Relaxed structures: P63/mmc Ta4AlC3(0001) on F-43m ZnS(110)

10 cells of Ta4AlC3(0001) on 4 of ZnS(110), with [1-100] along [001]; the film is strained by −0.6% and −2.6% in the plane and +1.7% along its normal. The learned potential PET-MAD placed the film on the substrate, for up to three pairs of terminations. DFT then relaxed up to 6 Å on each side of the interface, with the rest of the substrate held and the rest of the film rigid, and the same atoms of each slab alone.

The interface (10 Al, 30 C, 40 S, 40 Ta and 40 Zn atoms), relaxed in r2SCAN+rVV10:
160
Lattice="0 5.3705 0 -15.19 0 0 0 0 43.2" pbc="T T F"
S -11.394 4.121 6.903
S -7.597 4.121 6.903
S -3.799 4.121 6.903
S -0.002 4.121 6.903
Zn -13.294 3.067 7.469
Zn -9.497 3.067 7.469
Zn -5.699 3.067 7.469
Zn -1.902 3.067 7.469
Zn -15.188 5.366 8.844
Zn -11.391 5.366 8.844
Zn -7.593 5.366 8.844
Zn -3.796 5.366 8.844
S -13.29 1.343 8.945
S -9.493 1.343 8.945
S -5.695 1.343 8.945
S -1.898 1.343 8.945
S -11.391 4.047 10.802
S -7.594 4.047 10.802
S -3.796 4.047 10.802
S 0.001 4.047 10.802
Zn -13.29 2.696 10.851
Zn -9.493 2.696 10.851
Zn -5.695 2.696 10.851
Zn -1.898 2.696 10.851
Zn -11.393 0 12.722
Zn -7.595 0 12.722
Zn -3.798 0 12.722
Zn 0 0 12.722
S -13.291 1.343 12.722
S -9.494 1.343 12.722
S -5.696 1.343 12.722
S -1.899 1.343 12.722
Zn -13.291 2.685 14.621
Zn -9.494 2.685 14.621
Zn -5.696 2.685 14.621
Zn -1.899 2.685 14.621
S -11.393 4.028 14.621
S -7.595 4.028 14.621
S -3.798 4.028 14.621
S 0 4.028 14.621
Zn -11.393 0 16.52
Zn -7.595 0 16.52
Zn -3.798 0 16.52
Zn 0 0 16.52
S -13.291 1.343 16.52
S -9.494 1.343 16.52
S -5.696 1.343 16.52
S -1.899 1.343 16.52
Zn -13.291 2.685 18.418
Zn -9.494 2.685 18.418
Zn -5.696 2.685 18.418
Zn -1.899 2.685 18.418
S -11.393 4.028 18.418
S -7.595 4.028 18.418
S -3.798 4.028 18.418
S 0 4.028 18.418
Zn -11.392 0.118 20.218
Zn -15.184 0.01 20.309
Zn -7.599 0.011 20.308
S -5.689 1.3 20.303
S -1.904 1.299 20.302
Zn -3.797 5.351 20.311
S -13.309 1.398 20.364
S -9.474 1.398 20.364
S -3.795 3.891 22.107
S -11.39 4.223 22.116
Zn -13.248 2.816 22.228
Zn -9.533 2.816 22.227
S -7.523 3.976 22.15
S -0.068 3.973 22.151
Zn -5.684 2.531 22.26
Zn -1.907 2.529 22.259
Zn -11.388 5.125 24.222
Zn -3.79 4.333 24.311
Zn -7.325 4.569 24.327
Zn -0.275 4.56 24.329
S -5.519 1.602 24.45
S -2.066 1.6 24.45
S -13.067 2.315 24.517
S -9.707 2.316 24.517
Ta -3.791 0.703 26.324
Ta -11.386 3.267 26.263
Ta -12.915 0.643 26.386
Ta -9.857 0.643 26.385
Ta -6.819 0.663 26.438
Ta -0.763 0.663 26.438
Ta -5.354 3.258 26.371
Ta -2.229 3.258 26.371
Ta -14.363 3.329 26.45
Ta -8.41 3.329 26.45
C -12.875 2.397 27.608
C -9.897 2.396 27.608
C -6.852 2.438 27.613
C -3.792 2.449 27.582
C -0.731 2.439 27.613
C -14.42 5.107 27.618
C -11.386 5.087 27.586
C -8.353 5.107 27.618
C -5.308 5.115 27.55
C -2.274 5.115 27.55
Ta -3.791 4.224 28.831
Ta -14.44 1.507 28.899
Ta -11.386 1.525 28.883
Ta -8.333 1.507 28.899
Ta -5.307 1.541 28.892
Ta -2.275 1.541 28.892
Ta -12.911 4.19 28.891
Ta -9.861 4.19 28.892
Ta -6.826 4.208 28.886
Ta -0.756 4.208 28.886
C -12.904 0.607 30.235
C -9.868 0.607 30.235
C -6.819 0.615 30.238
C -3.791 0.615 30.228
C -0.763 0.616 30.238
C -14.426 3.303 30.242
C -11.386 3.296 30.241
C -8.346 3.303 30.242
C -5.299 3.3 30.232
C -2.283 3.3 30.232
Ta -12.905 2.396 31.572
Ta -9.867 2.396 31.572
Ta -6.829 2.396 31.572
Ta -3.791 2.396 31.572
Ta -0.753 2.396 31.572
Ta -14.424 5.081 31.572
Ta -11.386 5.081 31.572
Ta -8.348 5.081 31.572
Ta -5.31 5.081 31.572
Ta -2.272 5.081 31.572
C -14.425 1.492 32.875
C -11.387 1.492 32.875
C -8.348 1.492 32.875
C -5.311 1.492 32.875
C -2.272 1.492 32.875
C -12.905 4.177 32.875
C -9.867 4.177 32.875
C -6.83 4.177 32.875
C -3.792 4.177 32.875
C -0.753 4.177 32.875
Ta -12.907 0.584 34.102
Ta -9.869 0.584 34.102
Ta -6.831 0.584 34.102
Ta -3.793 0.584 34.102
Ta -0.755 0.584 34.102
Ta -14.426 3.269 34.102
Ta -11.388 3.269 34.102
Ta -8.35 3.269 34.102
Ta -5.312 3.269 34.102
Ta -2.274 3.269 34.102
Al -12.905 2.376 36.317
Al -9.867 2.376 36.317
Al -6.829 2.376 36.317
Al -3.791 2.376 36.317
Al -0.753 2.376 36.317
Al -14.424 5.061 36.317
Al -11.386 5.061 36.317
Al -8.348 5.061 36.317
Al -5.31 5.061 36.317
Al -2.272 5.061 36.317

The strained slab of P63/mmc Ta4AlC3(0001) alone (10 Al, 30 C and 40 Ta atoms), relaxed in r2SCAN+rVV10:
80
Lattice="0 5.3705 0 -15.19 0 0 0 0 23.04" pbc="T T F"
Ta -12.901 0.647 6.588
Ta -9.863 0.647 6.588
Ta -6.825 0.647 6.588
Ta -3.787 0.647 6.588
Ta -0.749 0.647 6.588
Ta -14.42 3.332 6.588
Ta -11.382 3.332 6.588
Ta -8.344 3.332 6.588
Ta -5.306 3.332 6.588
Ta -2.268 3.332 6.588
C -12.901 2.433 7.758
C -9.863 2.433 7.758
C -6.824 2.433 7.758
C -3.787 2.433 7.758
C -0.749 2.433 7.758
C -14.42 5.118 7.758
C -11.382 5.118 7.758
C -8.344 5.118 7.758
C -5.306 5.118 7.758
C -2.268 5.118 7.758
Ta -14.419 1.532 9.068
Ta -11.381 1.532 9.068
Ta -8.343 1.532 9.068
Ta -5.305 1.532 9.068
Ta -2.267 1.532 9.068
Ta -12.9 4.217 9.068
Ta -9.862 4.217 9.068
Ta -6.824 4.217 9.068
Ta -3.786 4.217 9.068
Ta -0.748 4.217 9.068
C -12.9 0.63 10.421
C -9.862 0.63 10.421
C -6.824 0.63 10.421
C -3.786 0.63 10.421
C -0.748 0.63 10.421
C -14.419 3.315 10.421
C -11.381 3.315 10.421
C -8.343 3.315 10.421
C -5.305 3.315 10.421
C -2.267 3.315 10.421
Ta -12.9 2.415 11.752
Ta -9.862 2.415 11.752
Ta -6.824 2.415 11.752
Ta -3.786 2.415 11.752
Ta -0.748 2.415 11.752
Ta -14.419 5.1 11.752
Ta -11.381 5.1 11.752
Ta -8.343 5.1 11.752
Ta -5.305 5.1 11.752
Ta -2.267 5.1 11.752
C -14.42 1.511 13.055
C -11.382 1.511 13.055
C -8.344 1.511 13.055
C -5.306 1.511 13.055
C -2.268 1.511 13.055
C -12.901 4.196 13.055
C -9.863 4.196 13.055
C -6.825 4.196 13.055
C -3.787 4.196 13.055
C -0.749 4.196 13.055
Ta -12.902 0.603 14.282
Ta -9.864 0.603 14.282
Ta -6.826 0.603 14.282
Ta -3.788 0.603 14.282
Ta -0.75 0.603 14.282
Ta -14.421 3.288 14.282
Ta -11.383 3.288 14.282
Ta -8.345 3.288 14.282
Ta -5.307 3.288 14.282
Ta -2.269 3.288 14.282
Al -12.9 2.395 16.497
Al -9.862 2.395 16.497
Al -6.824 2.395 16.497
Al -3.786 2.395 16.497
Al -0.748 2.395 16.497
Al -14.419 5.081 16.497
Al -11.381 5.081 16.497
Al -8.343 5.081 16.497
Al -5.305 5.081 16.497
Al -2.267 5.081 16.497
